Relaxed structures: Nb2Co2GeSi

In Nb2Co2GeSi, every Si atom was replaced by Ti or Ga. Each began in the structure of Nb2Co2GeSi, and the atoms and the lattice relaxed within its symmetry.

Nb2Co2GeTi (Pmc21), relaxed in PBEsol (VASP):
{"group": "Pmc2_1", "cell": {"a": 3.728, "b": 7.207, "c": 6.341}, "sites": [["Co", "2a", 0, 0.3141, 0.631], ["Co", "2b", 0.5, 0.1842, 0.3331], ["Ge", "2a", 0, 0.3698, 0.2614], ["Nb", "2a", 0, 0.0776, 0.0052], ["Nb", "2b", 0.5, 0.4336, 0.9695], ["Ti", "2b", 0.5, 0.133, 0.6971]]}

Nb2Co2GeGa (Pmc21), relaxed in PBEsol (VASP):
{"group": "Pmc2_1", "cell": {"a": 3.751, "b": 7.051, "c": 6.271}, "sites": [["Co", "2a", 0, 0.3175, 0.6205], ["Co", "2b", 0.5, 0.1873, 0.3445], ["Ga", "2b", 0.5, 0.1363, 0.7182], ["Ge", "2a", 0, 0.3616, 0.2484], ["Nb", "2a", 0, 0.0554, 0.0009], ["Nb", "2b", 0.5, 0.4435, 0.9647]]}

Nb2Co2GeGa (Pmc21), held on the lattice of Nb2Co2GeSi, relaxed in r2SCAN (VASP):
{"group": "Pmc2_1", "cell": {"a": 3.677, "b": 7.059, "c": 6.263}, "sites": [["Co", "2a", 0, 0.3194, 0.6211], ["Co", "2b", 0.5, 0.1853, 0.3446], ["Ga", "2b", 0.5, 0.1358, 0.7161], ["Ge", "2a", 0, 0.3619, 0.2504], ["Nb", "2a", 0, 0.0584, 0.0015], ["Nb", "2b", 0.5, 0.4401, 0.9636]]}

Nb2Co2GeGa (Pmc21), held on the lattice of Nb2Co2GeSi, relaxed in PBEsol (VASP):
{"group": "Pmc2_1", "cell": {"a": 3.664, "b": 7.037, "c": 6.226}, "sites": [["Co", "2a", 0, 0.318, 0.6219], ["Co", "2b", 0.5, 0.1864, 0.3436], ["Ga", "2b", 0.5, 0.1342, 0.7169], ["Ge", "2a", 0, 0.3636, 0.2497], ["Nb", "2a", 0, 0.0593, 0.0031], ["Nb", "2b", 0.5, 0.4391, 0.9621]]}
